Relaxed structures from a DFT study of a Si vacancy near the interface of pseudomorphic Si0.75Ge0.25 on Si(001)

They can include metastable forms and reference structures, such as a clean host or a free molecule. Learned potentials proposed many of the starting structures, and made any amorphous part.

A periodic cell (Ge30Si209, charge -1, net moment 1 μB), relaxed in r2SCAN:
239
Lattice="12.174 0 0 0 12.174 0 0 0 32.9198" pbc="T T T"
Si 7.915 0.598 0.695
Si 11.564 1.851 0.703
Si 3.037 3.03 0.722
Si 6.678 4.286 0.7
Ge 10.341 5.472 0.721
Si 1.827 6.682 0.719
Si 5.468 7.924 0.713
Ge 9.121 9.133 0.718
Ge 0.629 10.306 0.698
Si 4.271 11.563 0.724
Ge 0.013 0.021 2.098
Si 3.659 1.212 2.093
Ge 7.307 2.441 2.092
Si 10.969 3.632 2.115
Si 2.407 4.85 2.075
Si 6.104 6.109 2.067
Si 9.748 7.308 2.124
Si 1.227 8.478 2.119
Si 4.86 9.736 2.098
Si 8.475 10.975 2.094
Si 7.91 6.714 3.448
Si 1.862 0.606 3.48
Si 5.47 1.792 3.475
Si 9.161 3.028 3.483
Si 0.602 4.276 3.474
Ge 4.25 5.494 3.454
Si 11.573 7.892 3.486
Si 3.04 9.133 3.474
Si 6.678 10.348 3.471
Ge 10.308 11.56 3.506
Si 7.303 8.518 4.813
Si 10.967 9.702 4.847
Si 2.462 10.965 4.837
Si 9.716 1.238 4.896
Ge 1.208 2.433 4.88
Ge 4.871 3.621 4.891
Ge 8.538 4.881 4.857
Si 0.004 6.082 4.872
Si 3.614 7.321 4.853
Si 6.09 12.166 4.852
Si 7.89 0.635 6.234
Si 1.825 6.69 6.239
Ge 5.483 7.882 6.22
Ge 9.137 9.081 6.243
Ge 0.614 10.36 6.236
Si 4.26 11.602 6.211
Si 11.524 1.822 6.273
Si 3.03 3.044 6.295
Si 6.719 4.25 6.268
Si 10.382 5.462 6.267
Si 12.171 0.027 7.642
Si 3.652 1.207 7.621
Si 7.309 2.437 7.627
Si 10.964 3.646 7.649
Si 2.421 4.88 7.626
Si 6.081 6.044 7.631
Si 1.216 8.503 7.613
Ge 4.875 9.775 7.625
Si 9.732 7.239 7.652
Ge 8.532 10.986 7.654
Si 1.813 0.647 8.983
Si 5.462 1.896 8.973
Si 9.132 3.025 9.011
Si 0.633 4.206 9.007
Si 4.268 5.408 8.988
Si 7.895 6.645 8.994
Ge 11.579 7.886 9.042
Si 6.687 10.378 9.036
Si 10.389 11.582 9.048
Ge 3.009 9.139 9.053
Ge 6.095 0.086 10.389
Si 9.804 1.238 10.407
Si 4.68 3.586 10.403
Si 8.443 4.825 10.371
Si 0.053 6.004 10.395
Ge 3.653 7.216 10.421
Ge 7.299 8.511 10.389
Si 10.968 9.75 10.423
Si 2.378 11.028 10.382
Ge 1.548 2.515 10.482
Si 11.701 1.794 11.709
Si 6.573 4.254 11.715
Ge 10.321 5.457 11.735
Si 7.963 0.665 11.783
Si 1.895 6.386 11.826
Si 5.455 7.945 11.803
Si 9.138 9.155 11.782
Si 0.644 10.278 11.779
Ge 4.122 11.892 11.792
Si 3.431 1.756 13.146
Si 7.289 2.49 13.12
Si 6.059 6.088 13.148
Si 9.703 7.31 13.127
Si 1.289 8.375 13.096
Ge 4.819 9.872 13.147
Si 8.524 10.988 13.141
Si 0.026 12.137 13.131
Ge 10.993 3.581 13.15
Si 2.599 4.411 13.19
Si 1.823 0.643 14.497
Ge 5.426 1.884 14.514
Si 9.094 3.073 14.51
Si 0.671 4.202 14.525
Si 4.261 5.436 14.537
Si 7.894 6.699 14.506
Ge 11.569 7.922 14.486
Si 3.015 9.111 14.524
Si 6.708 10.388 14.526
Si 10.362 11.564 14.493
Si 6.055 0.006 15.895
Ge 9.705 1.221 15.893
Si 8.52 4.889 15.89
Ge 0.034 6.053 15.902
Si 3.656 7.292 15.878
Si 7.299 8.534 15.869
Si 10.953 9.767 15.887
Si 2.426 10.968 15.855
Ge 1.183 2.399 15.975
Si 4.911 3.7 15.973
Si 5.482 7.914 17.243
Si 9.126 9.135 17.241
Si 0.605 10.374 17.245
Si 4.239 11.558 17.249
Si 7.861 0.604 17.28
Si 11.515 1.819 17.343
Si 3.073 3.055 17.3
Si 6.731 4.285 17.305
Si 10.334 5.464 17.274
Si 1.864 6.705 17.287
Si 3.656 1.211 18.636
Si 6.097 6.11 18.642
Si 9.739 7.312 18.617
Si 1.221 8.542 18.616
Si 4.861 9.736 18.614
Si 8.506 10.949 18.624
Si 7.306 2.438 18.651
Si 10.932 3.661 18.667
Si 2.444 4.875 18.653
Si 12.158 12.162 18.655
Si 1.822 0.611 19.997
Si 5.477 1.824 20.004
Si 9.119 3.042 20.026
Si 0.605 4.27 20.003
Si 4.271 5.487 20.005
Si 7.921 6.712 20.001
Si 11.566 7.921 19.98
Si 3.041 9.137 19.989
Si 6.685 10.342 19.989
Si 10.329 11.553 20.002
Si 9.737 1.21 21.37
Si 1.214 2.438 21.359
Si 4.869 3.655 21.363
Si 8.512 4.879 21.368
Si 12.17 6.099 21.356
Si 3.649 7.313 21.359
Si 7.301 8.529 21.365
Si 10.949 9.733 21.361
Si 2.435 10.96 21.359
Si 6.088 12.17 21.359
Si 7.91 0.603 22.727
Si 11.565 1.825 22.724
Si 3.04 3.048 22.721
Si 6.691 4.264 22.729
Si 10.345 5.484 22.721
Si 1.822 6.703 22.72
Si 5.475 7.917 22.724
Si 9.127 9.131 22.729
Si 0.605 10.349 22.718
Si 4.26 11.567 22.721
Si -0.001 0 24.086
Si 3.65 1.22 24.082
Si 7.303 2.434 24.085
Si 10.954 3.655 24.082
Si 2.429 4.874 24.082
Si 6.08 6.09 24.088
Si 9.735 7.304 24.089
Si 1.213 8.526 24.085
Si 4.868 9.742 24.086
Si 8.522 10.957 24.093
Si 1.825 0.611 25.446
Si 5.476 1.826 25.445
Si 9.129 3.043 25.446
Si 0.606 4.264 25.446
Si 4.255 5.48 25.447
Si 7.91 6.694 25.449
Si 11.562 7.915 25.448
Si 3.041 9.134 25.446
Si 6.693 10.347 25.45
Si 10.348 11.568 25.452
Si 6.083 0 26.809
Si 9.739 1.22 26.814
Si 1.216 2.438 26.809
Si 4.866 3.652 26.807
Si 8.516 4.865 26.81
Si 12.17 6.088 26.811
Si 3.648 7.306 26.806
Si 7.304 8.52 26.81
Si 10.956 9.74 26.812
Si 2.434 10.96 26.808
Si 7.908 0.609 28.171
Si 11.566 1.83 28.175
Si 3.043 3.045 28.171
Si 6.689 4.256 28.172
Si 10.343 5.474 28.171
Si 1.824 6.698 28.17
Si 5.476 7.909 28.166
Si 9.129 9.132 28.173
Si 0.61 10.35 28.17
Si 4.258 11.567 28.174
Si 0.005 0.002 29.532
Si 3.651 1.221 29.538
Si 7.297 2.431 29.537
Si 10.955 3.653 29.542
Si 2.434 4.872 29.532
Si 6.076 6.083 29.532
Si 9.732 7.3 29.529
Si 1.219 8.524 29.533
Si 4.871 9.735 29.526
Si 8.52 10.96 29.535
Si 1.828 0.608 30.901
Si 5.473 1.827 30.908
Si 9.123 3.038 30.897
Si 0.614 4.263 30.898
Si 4.253 5.479 30.904
Si 7.9 6.694 30.888
Si 11.563 7.906 30.883
Si 3.052 9.125 30.894
Si 6.69 10.349 30.893
Si 10.351 11.573 30.89
Si 8.493 4.864 32.245
Si 7.274 8.514 32.248
Si 10.953 9.734 32.226
Si 2.473 10.958 32.248
Si 9.742 1.218 32.266
Si 1.22 2.436 32.263
Si 4.855 3.653 32.273
Si 0.017 6.096 32.253
Si 3.647 7.303 32.274
Si 6.086 12.17 32.265

A periodic cell (Ge30Si209), relaxed in r2SCAN:
239
Lattice="12.174 0 0 0 12.174 0 0 0 32.9198" pbc="T T T"
Si 7.919 0.599 0.691
Si 11.565 1.853 0.696
Si 3.04 3.033 0.716
Si 6.682 4.289 0.694
Ge 10.343 5.476 0.717
Si 1.828 6.684 0.71
Si 5.472 7.926 0.706
Ge 9.124 9.135 0.708
Ge 0.629 10.309 0.69
Si 4.274 11.567 0.715
Ge 0.013 0.023 2.091
Si 3.662 1.214 2.084
Ge 7.312 2.444 2.084
Si 10.971 3.634 2.107
Si 2.409 4.853 2.066
Si 6.11 6.112 2.06
Si 9.748 7.314 2.117
Si 1.227 8.48 2.106
Si 4.865 9.74 2.085
Si 8.481 10.975 2.086
Ge 4.254 5.497 3.442
Si 7.914 6.717 3.444
Si 1.864 0.608 3.468
Si 5.476 1.792 3.464
Si 9.165 3.03 3.478
Si 0.602 4.281 3.463
Si 11.572 7.902 3.475
Si 3.043 9.136 3.453
Si 6.685 10.344 3.46
Ge 10.309 11.563 3.502
Si 3.62 7.33 4.833
Si 7.306 8.518 4.811
Si 10.97 9.709 4.846
Si 2.464 10.963 4.817
Si 6.102 12.164 4.834
Si 9.716 1.242 4.892
Ge 1.209 2.437 4.864
Ge 4.877 3.623 4.876
Ge 8.543 4.883 4.852
Si 12.172 6.091 4.853
Si 7.89 0.634 6.233
Si 1.82 6.718 6.203
Ge 5.481 7.882 6.213
Ge 9.14 9.085 6.242
Ge 0.624 10.367 6.23
Si 4.274 11.58 6.176
Si 11.53 1.829 6.265
Si 3.032 3.047 6.276
Si 6.721 4.25 6.26
Si 10.386 5.472 6.261
Si 0.002 0.038 7.635
Si 3.672 1.188 7.568
Si 7.314 2.442 7.623
Si 10.96 3.648 7.639
Si 2.416 4.91 7.571
Si 6.082 6.04 7.622
Si 1.216 8.51 7.606
Ge 4.884 9.775 7.619
Si 9.729 7.24 7.653
Ge 8.541 10.992 7.655
Si 1.865 0.618 8.95
Si 5.454 1.864 8.951
Si 9.134 3.029 9.015
Si 0.64 4.267 8.97
Si 4.236 5.43 8.959
Si 7.885 6.643 8.994
Ge 11.575 7.897 9.037
Ge 3.015 9.139 9.042
Si 6.697 10.376 9.034
Si 10.406 11.589 9.049
Si 4.551 3.547 10.32
Ge 6.128 0.086 10.393
Si 9.875 1.263 10.403
Ge 1.617 2.551 10.353
Si 8.373 4.804 10.367
Si 0.023 6.018 10.4
Ge 3.635 7.22 10.422
Ge 7.297 8.51 10.391
Si 10.975 9.757 10.425
Si 2.406 11.022 10.388
Si 11.797 1.833 11.736
Si 6.467 4.215 11.724
Ge 10.273 5.448 11.732
Si 8.011 0.677 11.784
Si 1.871 6.404 11.835
Si 5.449 7.936 11.8
Si 9.141 9.157 11.78
Si 0.656 10.286 11.778
Ge 4.156 11.87 11.806
Si 7.281 2.481 13.117
Si 6.038 6.079 13.148
Si 9.695 7.311 13.128
Si 1.285 8.389 13.106
Si 8.536 10.989 13.141
Si 0.056 12.142 13.138
Si 3.465 1.683 13.203
Ge 11.001 3.599 13.156
Si 2.576 4.454 13.213
Ge 4.829 9.853 13.16
Si 1.831 0.623 14.536
Ge 5.449 1.868 14.548
Si 9.093 3.072 14.506
Si 0.664 4.216 14.55
Si 7.886 6.69 14.502
Ge 11.564 7.922 14.489
Si 3.017 9.108 14.535
Si 6.719 10.385 14.53
Si 10.373 11.573 14.491
Si 4.255 5.441 14.556
Ge 9.706 1.222 15.894
Si 8.522 4.888 15.889
Ge 0.032 6.066 15.921
Si 3.653 7.295 15.897
Si 7.3 8.527 15.87
Si 10.957 9.771 15.888
Si 2.432 10.951 15.886
Si 6.065 12.162 15.917
Ge 1.186 2.402 15.984
Si 4.91 3.697 15.981
Si 9.129 9.134 17.24
Si 7.869 0.6 17.292
Si 11.514 1.82 17.346
Si 3.074 3.054 17.312
Si 6.735 4.283 17.308
Si 10.331 5.465 17.281
Si 1.864 6.707 17.304
Si 5.486 7.914 17.251
Si 0.602 10.366 17.259
Si 4.245 11.551 17.269
Si 3.658 1.209 18.646
Si 6.1 6.109 18.646
Si 9.74 7.315 18.622
Si 1.22 8.54 18.633
Si 4.866 9.73 18.629
Si 8.511 10.944 18.631
Si 7.309 2.437 18.655
Si 10.932 3.661 18.672
Si 2.445 4.875 18.663
Si 12.158 12.162 18.66
Si 1.823 0.61 20.002
Si 5.48 1.824 20.01
Si 9.12 3.042 20.031
Si 0.605 4.269 20.009
Si 4.274 5.487 20.01
Si 7.922 6.713 20.005
Si 11.565 7.919 19.989
Si 3.043 9.136 20
Si 6.69 10.34 19.997
Si 10.332 11.551 20.008
Si 9.738 1.209 21.373
Si 1.215 2.437 21.364
Si 4.872 3.655 21.368
Si 8.515 4.88 21.371
Si 12.171 6.096 21.362
Si 3.652 7.311 21.366
Si 7.304 8.527 21.372
Si 10.951 9.732 21.368
Si 2.437 10.96 21.365
Si 6.091 12.17 21.364
Si 7.913 0.603 22.731
Si 11.566 1.824 22.727
Si 3.042 3.048 22.724
Si 6.693 4.265 22.732
Si 10.347 5.483 22.726
Si 1.824 6.701 22.724
Si 5.477 7.917 22.728
Si 9.129 9.13 22.734
Si 0.607 10.349 22.723
Si 4.263 11.568 22.725
Si 0.001 0 24.088
Si 3.652 1.221 24.084
Si 7.305 2.434 24.087
Si 10.956 3.654 24.085
Si 2.431 4.873 24.085
Si 6.083 6.09 24.091
Si 9.737 7.303 24.092
Si 1.216 8.525 24.087
Si 4.87 9.743 24.088
Si 8.523 10.957 24.096
Si 1.827 0.612 25.447
Si 5.478 1.827 25.446
Si 9.131 3.043 25.447
Si 0.607 4.264 25.447
Si 4.257 5.48 25.448
Si 11.564 7.915 25.45
Si 3.043 9.135 25.447
Si 7.912 6.694 25.451
Si 6.695 10.348 25.451
Si 10.35 11.568 25.453
Si 6.085 0.002 26.809
Si 9.741 1.22 26.814
Si 1.218 2.439 26.809
Si 4.868 3.653 26.807
Si 8.519 4.866 26.81
Si 12.173 6.088 26.811
Si 3.65 7.307 26.806
Si 7.305 8.521 26.81
Si 10.958 9.741 26.812
Si 2.436 10.961 26.808
Si 7.91 0.61 28.17
Si 11.568 1.831 28.173
Si 3.045 3.046 28.17
Si 6.691 4.258 28.171
Si 10.345 5.475 28.169
Si 1.827 6.699 28.169
Si 5.478 7.911 28.165
Si 9.131 9.133 28.171
Si 0.612 10.351 28.169
Si 4.259 11.568 28.172
Si 0.007 0.003 29.529
Si 3.653 1.223 29.535
Si 7.299 2.433 29.534
Si 10.957 3.654 29.539
Si 2.437 4.873 29.53
Si 6.078 6.084 29.529
Si 9.734 7.301 29.526
Si 1.222 8.525 29.53
Si 4.872 9.737 29.523
Si 8.522 10.961 29.532
Si 1.83 0.61 30.896
Si 5.476 1.829 30.904
Si 9.125 3.04 30.894
Si 0.616 4.264 30.894
Si 4.256 5.48 30.9
Si 7.903 6.696 30.883
Si 11.565 7.907 30.878
Si 3.055 9.126 30.89
Si 6.692 10.351 30.888
Si 10.353 11.575 30.886
Si 8.496 4.867 32.24
Si 0.018 6.096 32.247
Si 7.276 8.516 32.24
Si 10.956 9.736 32.219
Si 2.475 10.961 32.243
Si 6.09 -0.001 32.26
Si 9.745 1.219 32.261
Si 1.222 2.437 32.259
Si 4.858 3.656 32.268
Si 3.65 7.305 32.269

A periodic cell (Ge30Si209, charge -2, net moment 2 μB), relaxed in r2SCAN:
239
Lattice="12.174 0 0 0 12.174 0 0 0 32.9198" pbc="T T T"
Si 7.914 0.599 0.698
Si 11.561 1.851 0.706
Si 3.036 3.031 0.724
Si 6.678 4.287 0.703
Ge 10.34 5.472 0.725
Si 1.826 6.682 0.72
Si 5.467 7.925 0.715
Ge 9.12 9.134 0.721
Ge 0.627 10.308 0.701
Si 4.269 11.565 0.726
Ge 0.011 0.022 2.103
Si 3.657 1.214 2.096
Ge 7.308 2.442 2.097
Si 10.967 3.632 2.12
Si 2.406 4.85 2.078
Si 6.102 6.11 2.069
Si 9.745 7.308 2.129
Si 1.226 8.477 2.12
Si 4.858 9.738 2.099
Si 8.474 10.977 2.098
Si 1.86 0.609 3.485
Si 5.469 1.794 3.479
Si 9.16 3.03 3.493
Si 0.6 4.275 3.477
Ge 4.25 5.494 3.459
Si 7.907 6.713 3.453
Si 11.572 7.892 3.487
Si 3.039 9.134 3.474
Si 6.676 10.348 3.474
Ge 10.305 11.563 3.514
Si 7.298 8.518 4.817
Si 10.968 9.702 4.85
Si 2.461 10.966 4.838
Si 9.718 1.241 4.909
Ge 1.206 2.434 4.888
Ge 4.869 3.621 4.899
Ge 8.53 4.882 4.869
Si 0 6.081 4.872
Si 3.613 7.324 4.855
Si 6.09 12.168 4.853
Si 7.886 0.638 6.242
Si 1.821 6.69 6.236
Ge 5.479 7.88 6.229
Ge 9.134 9.082 6.242
Ge 0.614 10.364 6.241
Si 4.261 11.602 6.21
Si 11.527 1.827 6.29
Si 3.027 3.046 6.305
Si 6.712 4.248 6.285
Si 10.38 5.463 6.271
Si 3.654 1.204 7.623
Si 7.3 2.432 7.647
Si 2.413 4.886 7.629
Si 6.064 6.04 7.649
Si 1.212 8.501 7.61
Ge 4.874 9.779 7.627
Si 0.011 0.031 7.658
Si 10.963 3.656 7.663
Si 9.724 7.241 7.653
Ge 8.537 10.987 7.655
Si 1.828 0.656 9.001
Si 5.449 1.886 8.995
Si 9.129 3.027 9.022
Si 0.632 4.221 9.021
Si 4.25 5.398 9.01
Si 7.889 6.638 8.998
Ge 11.568 7.896 9.039
Ge 3.005 9.137 9.048
Si 6.695 10.373 9.035
Si 10.392 11.592 9.051
Ge 6.1 0.064 10.396
Si 9.826 1.249 10.42
Si 4.616 3.557 10.429
Si 8.419 4.818 10.383
Si 0.042 6.032 10.398
Ge 3.636 7.224 10.426
Ge 7.298 8.504 10.392
Si 10.967 9.762 10.424
Si 2.395 11.02 10.382
Ge 1.605 2.551 10.493
Si 11.729 1.83 11.716
Si 6.543 4.221 11.723
Ge 10.306 5.466 11.733
Si 7.975 0.658 11.782
Si 5.465 7.899 11.804
Si 9.138 9.157 11.781
Si 0.635 10.329 11.777
Ge 4.16 11.782 11.819
Si 1.85 6.496 11.851
Si 3.484 1.625 13.07
Si 7.286 2.47 13.125
Si 2.561 4.547 13.1
Si 9.698 7.316 13.13
Si 1.266 8.452 13.095
Ge 4.843 9.799 13.148
Si 8.53 10.984 13.144
Si 0.036 12.173 13.135
Ge 11.001 3.607 13.154
Si 6.054 6.056 13.153
Si 1.87 0.62 14.48
Ge 5.417 1.839 14.501
Si 9.097 3.075 14.502
Si 0.696 4.25 14.494
Si 4.22 5.454 14.517
Si 7.889 6.693 14.503
Ge 11.565 7.935 14.489
Si 3.017 9.11 14.533
Si 6.715 10.373 14.529
Si 10.371 11.572 14.488
Ge 9.71 1.226 15.889
Ge 1.211 2.413 15.918
Si 4.887 3.691 15.924
Si 8.518 4.887 15.887
Ge 0.025 6.055 15.901
Si 3.659 7.293 15.884
Si 7.304 8.527 15.874
Si 10.953 9.775 15.891
Si 2.425 10.963 15.864
Si 6.07 12.17 15.9
Si 5.48 7.922 17.247
Si 9.128 9.136 17.245
Si 4.245 11.556 17.249
Si 7.871 0.597 17.282
Si 11.543 1.83 17.307
Si 3.073 3.056 17.283
Si 6.707 4.279 17.273
Si 10.329 5.47 17.274
Si 1.861 6.706 17.284
Si 0.609 10.366 17.251
Si 3.658 1.214 18.626
Si 7.301 2.442 18.634
Si 2.443 4.873 18.643
Si 6.093 6.105 18.628
Si 9.736 7.312 18.62
Si 1.219 8.536 18.622
Si 4.865 9.741 18.621
Si 8.513 10.95 18.63
Si 12.165 12.171 18.64
Si 10.94 3.658 18.65
Si 1.826 0.613 19.989
Si 5.477 1.827 19.996
Si 9.12 3.043 20.007
Si 0.606 4.269 19.995
Si 4.269 5.487 19.997
Si 7.914 6.71 19.995
Si 11.566 7.917 19.983
Si 3.042 9.138 19.99
Si 6.688 10.347 19.992
Si 10.34 11.558 19.997
Si 6.089 0.002 21.357
Si 9.735 1.213 21.36
Si 1.215 2.438 21.354
Si 4.869 3.656 21.357
Si 8.515 4.877 21.358
Si 12.171 6.094 21.355
Si 3.65 7.311 21.357
Si 7.299 8.528 21.362
Si 10.953 9.736 21.358
Si 2.435 10.963 21.355
Si 7.912 0.607 22.724
Si 11.563 1.827 22.718
Si 3.04 3.049 22.717
Si 6.693 4.264 22.722
Si 10.345 5.482 22.718
Si 1.823 6.701 22.718
Si 5.474 7.917 22.723
Si 9.128 9.132 22.723
Si 0.607 10.35 22.717
Si 4.26 11.57 22.718
Si 12.172 0.002 24.082
Si 3.65 1.222 24.08
Si 7.303 2.436 24.083
Si 10.954 3.654 24.081
Si 2.43 4.874 24.08
Si 6.082 6.089 24.085
Si 9.736 7.305 24.084
Si 1.215 8.526 24.083
Si 4.867 9.744 24.083
Si 8.521 10.957 24.088
Si 1.824 0.613 25.444
Si 5.476 1.827 25.443
Si 9.129 3.043 25.445
Si 0.605 4.264 25.444
Si 4.256 5.48 25.444
Si 7.911 6.695 25.446
Si 11.562 7.915 25.446
Si 3.041 9.135 25.445
Si 6.693 10.348 25.447
Si 10.347 11.568 25.449
Si 6.082 0.001 26.808
Si 9.738 1.22 26.812
Si 1.215 2.439 26.808
Si 4.866 3.653 26.806
Si 8.517 4.867 26.809
Si 12.17 6.089 26.809
Si 3.648 7.307 26.805
Si 7.303 8.521 26.808
Si 10.955 9.741 26.81
Si 2.433 10.961 26.807
Si 7.907 0.609 28.171
Si 11.565 1.831 28.174
Si 3.043 3.046 28.171
Si 6.689 4.258 28.172
Si 10.343 5.475 28.171
Si 1.825 6.699 28.169
Si 5.476 7.91 28.166
Si 9.128 9.133 28.172
Si 0.609 10.35 28.17
Si 4.256 11.568 28.173
Si 0.003 0.002 29.533
Si 3.65 1.222 29.538
Si 7.296 2.432 29.537
Si 10.954 3.654 29.542
Si 2.434 4.873 29.532
Si 6.076 6.084 29.532
Si 9.732 7.301 29.53
Si 1.219 8.525 29.532
Si 4.87 9.736 29.526
Si 8.518 10.96 29.536
Si 1.826 0.609 30.901
Si 5.472 1.828 30.908
Si 9.122 3.039 30.898
Si 0.613 4.264 30.898
Si 4.253 5.48 30.905
Si 7.9 6.696 30.889
Si 11.562 7.907 30.884
Si 3.051 9.126 30.894
Si 6.689 10.35 30.894
Si 10.35 11.573 30.892
Si 8.492 4.865 32.246
Si 7.273 8.515 32.249
Si 10.952 9.735 32.228
Si 2.471 10.96 32.25
Si 9.741 1.218 32.268
Si 1.218 2.437 32.265
Si 4.855 3.654 32.274
Si 0.016 6.096 32.255
Si 3.646 7.304 32.274
Si 6.085 12.171 32.267

A periodic cell (Ge30Si209, charge +2), relaxed in HSE06:
239
Lattice="12.174 0 0 0 12.174 0 0 0 32.9198" pbc="T T T"
Si 7.904 0.597 0.676
Si 11.552 1.856 0.68
Si 3.027 3.03 0.7
Si 6.668 4.288 0.678
Ge 10.335 5.479 0.706
Si 1.82 6.685 0.699
Si 5.46 7.926 0.701
Ge 9.106 9.135 0.707
Ge 0.619 10.306 0.679
Si 4.258 11.561 0.708
Si 2.396 4.85 2.048
Si 6.101 6.109 2.048
Ge 0 0.024 2.074
Si 3.648 1.214 2.069
Ge 7.297 2.443 2.069
Si 10.957 3.633 2.095
Si 9.742 7.313 2.118
Si 1.221 8.478 2.102
Si 4.843 9.735 2.086
Si 8.45 10.979 2.083
Si 5.458 1.794 3.449
Si 0.593 4.276 3.445
Ge 4.238 5.498 3.426
Si 7.906 6.71 3.434
Si 1.851 0.609 3.453
Si 9.151 3.027 3.463
Si 11.576 7.898 3.475
Si 3.025 9.13 3.466
Si 6.649 10.355 3.464
Ge 10.291 11.567 3.484
Si 6.065 0.013 4.844
Si 3.6 7.311 4.844
Si 7.282 8.516 4.783
Si 10.958 9.714 4.827
Si 2.457 10.98 4.818
Si 9.697 1.24 4.879
Ge 1.197 2.434 4.854
Ge 4.864 3.627 4.861
Ge 8.525 4.869 4.851
Si 12.17 6.072 4.851
Si 7.872 0.64 6.218
Si 11.518 1.819 6.245
Si 1.799 6.68 6.228
Ge 5.468 7.885 6.201
Ge 9.125 9.072 6.196
Ge 0.621 10.367 6.218
Si 4.231 11.622 6.212
Si 3.019 3.049 6.264
Si 6.695 4.254 6.258
Si 10.385 5.465 6.251
Si 12.137 0.043 7.648
Si 3.625 1.261 7.646
Si 7.285 2.438 7.609
Si 10.935 3.613 7.641
Si 2.434 4.855 7.633
Si 6.067 6.053 7.619
Si 9.704 7.232 7.617
Si 1.197 8.498 7.59
Ge 4.877 9.798 7.596
Ge 8.525 10.97 7.601
Si 1.796 0.616 8.986
Si 5.468 1.857 8.981
Si 9.101 3.023 8.994
Si 0.578 4.298 8.961
Si 4.246 5.466 8.987
Si 7.886 6.643 8.973
Ge 11.543 7.89 8.987
Ge 2.997 9.171 8.986
Si 6.708 10.355 9
Si 10.365 11.545 9.016
Si 9.799 1.221 10.333
Si 8.44 4.829 10.347
Ge 6.153 0.042 10.37
Si 4.79 3.635 10.358
Si 0.008 6.038 10.418
Ge 3.642 7.291 10.414
Ge 7.309 8.501 10.373
Si 10.956 9.74 10.417
Si 2.374 11.024 10.406
Ge 11.718 1.824 11.677
Ge 10.272 5.504 11.74
Si 8.005 0.642 11.791
Si 2.998 3.047 11.785
Si 6.634 4.246 11.757
Si 1.797 6.679 11.796
Si 5.492 7.875 11.794
Si 9.133 9.157 11.776
Si 0.609 10.329 11.773
Ge 4.255 11.581 11.766
Si 3.582 1.226 13.136
Si 7.32 2.454 13.108
Ge 10.993 3.66 13.141
Si 2.405 4.864 13.146
Si 9.683 7.342 13.146
Si 1.234 8.521 13.137
Si 8.54 10.974 13.146
Si 0.054 12.145 13.137
Si 6.078 6.059 13.153
Ge 4.883 9.708 13.19
Si 1.831 0.565 14.54
Ge 5.477 1.843 14.518
Si 9.099 3.058 14.515
Si 0.637 4.263 14.545
Si 4.259 5.465 14.52
Si 7.893 6.7 14.524
Ge 11.544 7.946 14.513
Si 6.738 10.361 14.548
Si 10.358 11.582 14.496
Si 3.017 9.104 14.554
Ge 9.719 1.224 15.906
Ge 1.227 2.416 15.926
Si 4.863 3.68 15.919
Si 8.522 4.887 15.887
Ge 0.008 6.082 15.943
Si 3.647 7.287 15.901
Si 7.31 8.524 15.9
Si 10.953 9.789 15.909
Si 2.432 10.93 15.913
Si 6.074 12.148 15.914
Si 7.869 0.6 17.296
Si 11.552 1.83 17.32
Si 3.074 3.051 17.306
Si 6.704 4.27 17.264
Si 10.315 5.466 17.297
Si 1.862 6.701 17.311
Si 5.48 7.913 17.256
Si 9.129 9.142 17.264
Si 0.602 10.358 17.279
Si 4.25 11.553 17.274
Si 3.659 1.209 18.644
Si 7.293 2.443 18.639
Si 6.088 6.094 18.629
Si 9.735 7.315 18.635
Si 1.217 8.531 18.643
Si 4.862 9.73 18.633
Si 8.508 10.95 18.642
Si 10.941 3.656 18.663
Si 2.442 4.868 18.662
Si 12.168 12.172 18.655
Si 1.825 0.612 20.004
Si 5.476 1.826 20.008
Si 9.116 3.04 20.011
Si 0.604 4.265 20.009
Si 4.271 5.481 20.007
Si 7.909 6.705 19.997
Si 11.563 7.913 19.998
Si 3.04 9.136 20.004
Si 6.684 10.341 20.002
Si 10.336 11.562 20.004
Si 9.728 1.213 21.366
Si 1.212 2.436 21.364
Si 4.868 3.653 21.367
Si 8.513 4.875 21.36
Si 12.169 6.091 21.365
Si 3.649 7.307 21.363
Si 7.295 8.521 21.366
Si 10.948 9.736 21.362
Si 2.432 10.96 21.365
Si 6.083 12.171 21.362
Si 7.906 0.603 22.726
Si 11.558 1.825 22.722
Si 3.037 3.047 22.723
Si 6.692 4.263 22.726
Si 10.341 5.479 22.721
Si 1.822 6.699 22.723
Si 5.471 7.914 22.727
Si 9.123 9.129 22.724
Si 0.601 10.349 22.72
Si 4.256 11.569 22.724
Si 12.165 0 24.083
Si 3.645 1.221 24.082
Si 7.298 2.433 24.083
Si 10.948 3.652 24.081
Si 2.427 4.872 24.083
Si 6.079 6.087 24.085
Si 9.731 7.302 24.084
Si 1.21 8.524 24.082
Si 4.863 9.742 24.084
Si 8.515 10.954 24.087
Si 1.818 0.612 25.441
Si 5.471 1.827 25.441
Si 9.123 3.041 25.442
Si 0.6 4.263 25.442
Si 4.253 5.479 25.442
Si 7.906 6.693 25.444
Si 11.558 7.913 25.442
Si 3.036 9.134 25.441
Si 6.688 10.347 25.445
Si 10.341 11.566 25.446
Si 6.077 0 26.802
Si 9.731 1.218 26.807
Si 1.209 2.438 26.803
Si 4.861 3.651 26.801
Si 8.511 4.865 26.803
Si 12.164 6.088 26.803
Si 3.642 7.306 26.798
Si 7.298 8.52 26.802
Si 10.949 9.739 26.804
Si 2.427 10.96 26.8
Si 7.901 0.609 28.163
Si 11.559 1.83 28.166
Si 3.037 3.045 28.162
Si 6.683 4.256 28.164
Si 10.336 5.474 28.162
Si 1.818 6.699 28.16
Si 5.47 7.91 28.156
Si 9.122 9.132 28.163
Si 0.603 10.349 28.16
Si 4.25 11.567 28.163
Si 12.17 0.001 29.52
Si 3.643 1.221 29.525
Si 7.289 2.431 29.527
Si 10.947 3.653 29.53
Si 2.427 4.874 29.519
Si 6.068 6.083 29.519
Si 9.723 7.3 29.517
Si 1.212 8.525 29.521
Si 4.863 9.735 29.513
Si 8.512 10.959 29.524
Si 1.819 0.609 30.885
Si 5.464 1.825 30.894
Si 9.115 3.04 30.885
Si 0.607 4.265 30.882
Si 4.246 5.48 30.889
Si 7.892 6.696 30.874
Si 11.553 7.908 30.868
Si 3.046 9.124 30.88
Si 6.681 10.349 30.879
Si 10.342 11.573 30.876
Si 9.732 1.217 32.249
Si 1.21 2.438 32.244
Si 8.484 4.868 32.229
Si 0.01 6.099 32.235
Si 7.262 8.514 32.233
Si 10.94 9.734 32.211
Si 2.465 10.959 32.23
Si 4.845 3.654 32.253
Si 3.641 7.304 32.259
Si 6.074 12.168 32.251
